Relaxed structures: Fm-3m CsF(110) on Fddd SrN6(011)

2 cells of CsF(110) on 1 of SrN6(011), with [001] along [100]; the film is strained by +2.6% and −2.6% in the plane and +0.5% along its normal. The learned potential PET-MAD placed the film on the substrate, for up to three pairs of terminations. DFT then relaxed up to 6 Å on each side of the interface, with the rest of the substrate held and the rest of the film rigid, and the same atoms of each slab alone.

The interface (18 Cs, 18 F, 60 N and 10 Sr atoms), relaxed in r2SCAN+rVV10:
106
Lattice="6.1049 0 0 0 8.1949 0 0 0 51.84" pbc="T T F"
N 0.572 3.419 6.503
N 0.952 7.518 6.515
N 1.555 2.915 6.853
N 6.076 7.008 6.863
N 2.568 2.421 7.221
N 5.063 6.509 7.226
Sr 4.594 3.967 7.992
Sr 3.034 8.065 7.99
N 5.193 1.387 8.48
N 2.432 5.483 8.475
N 6.103 0.883 9.01
N 1.526 4.977 9.009
N 0.909 0.357 9.525
N 0.618 4.448 9.527
N 3.942 3.553 10.54
N 3.687 7.644 10.537
N 3.053 3.008 11.069
N 4.577 7.102 11.067
N 2.164 2.49 11.625
N 5.467 6.588 11.625
Sr 0 4.051 12.091
Sr 1.526 8.148 12.091
N 5.467 1.514 12.556
N 2.164 5.611 12.556
N 4.579 0.981 13.115
N 3.053 5.079 13.115
N 3.69 0.425 13.649
N 3.941 4.522 13.649
N 0.638 3.595 14.63
N 0.889 7.692 14.63
N 1.526 3.038 15.164
N 0 7.136 15.164
N 2.415 2.506 15.723
N 5.216 6.604 15.723
Sr 4.579 4.066 16.188
Sr 3.053 8.164 16.188
N 5.216 1.529 16.654
N 2.415 5.627 16.654
N 0 0.997 17.212
N 1.526 5.094 17.212
N 0.889 0.44 17.747
N 0.638 4.538 17.747
N 3.941 3.611 18.727
N 3.69 7.708 18.727
N 3.053 3.054 19.262
N 4.579 7.151 19.262
N 2.164 2.522 19.82
N 5.467 6.619 19.82
Sr 0 4.082 20.286
Sr 1.526 8.179 20.286
N 5.446 1.552 20.72
N 2.159 5.646 20.782
N 4.546 1.082 21.302
N 3.024 5.079 21.334
N 3.642 0.592 21.864
N 3.884 4.485 21.862
N 0.567 3.634 22.832
N 0.785 7.792 22.781
N 5.981 7.235 23.264
N 1.391 3.109 23.465
N 5.073 6.703 23.779
N 2.215 2.614 24.146
Sr 2.978 0.115 24.394
Sr 4.389 4.222 24.488
N 2.247 5.809 24.683
N 5.122 1.714 24.807
N 1.342 5.282 25.207
N 5.904 1.004 25.313
N 0.579 0.288 25.814
N 0.468 4.759 25.785
F 3.478 0.277 26.789
F 3.749 4.32 26.859
Cs 1.698 2.549 27.477
Cs 1.735 6.62 27.836
Cs 4.503 0.615 29.46
Cs 4.556 4.63 29.542
F 1.331 0.58 29.747
F 1.409 4.564 29.796
F 4.361 6.756 31.586
F 4.385 2.614 31.652
Cs 1.353 2.585 31.781
Cs 1.331 6.709 31.773
F 1.308 0.56 33.856
Cs 4.36 0.56 33.856
F 1.308 4.657 33.856
Cs 4.36 4.657 33.856
Cs 1.308 2.609 35.971
F 4.36 2.609 35.971
Cs 1.308 6.706 35.971
F 4.36 6.706 35.971
F 1.308 0.56 38.086
Cs 4.36 0.56 38.086
F 1.308 4.657 38.086
Cs 4.36 4.657 38.086
Cs 1.297 2.606 40.243
F 4.348 2.614 40.177
Cs 1.297 6.703 40.243
F 4.348 6.711 40.177
Cs 4.367 0.565 42.361
Cs 4.367 4.662 42.361
F 1.302 0.558 42.508
F 1.302 4.655 42.508
F 4.353 2.618 44.315
F 4.353 6.715 44.315
Cs 1.309 2.604 44.49
Cs 1.309 6.701 44.49

The strained slab of Fm-3m CsF(110) alone (18 Cs and 18 F atoms), relaxed in r2SCAN+rVV10:
36
Lattice="6.1049 0 0 0 8.1949 0 0 0 30.24" pbc="T T F"
Cs 0.952 2.933 6.666
Cs 0.623 7.03 6.674
F 4.171 2.94 6.798
F 3.492 7.036 6.809
F 0.791 0.888 8.636
F 0.794 4.979 8.636
Cs 3.846 0.892 8.734
Cs 3.847 4.986 8.736
Cs 0.743 2.938 10.872
F 3.761 2.94 10.915
Cs 0.868 7.037 10.871
F 3.949 7.038 10.912
F 0.814 0.892 13.009
Cs 3.867 0.892 13.009
F 0.814 4.989 13.009
Cs 3.867 4.989 13.009
Cs 0.814 2.941 15.124
F 3.867 2.941 15.124
Cs 0.814 7.038 15.124
F 3.867 7.038 15.124
F 0.814 0.892 17.239
Cs 3.867 0.892 17.239
F 0.814 4.989 17.239
Cs 3.867 4.989 17.239
F 3.854 2.946 19.33
F 3.854 7.043 19.33
Cs 0.803 2.938 19.397
Cs 0.803 7.035 19.397
Cs 3.873 0.896 21.514
Cs 3.873 4.994 21.514
F 0.809 0.89 21.661
F 0.809 4.987 21.661
F 3.86 2.95 23.468
F 3.86 7.048 23.468
Cs 0.815 2.936 23.644
Cs 0.815 7.033 23.644
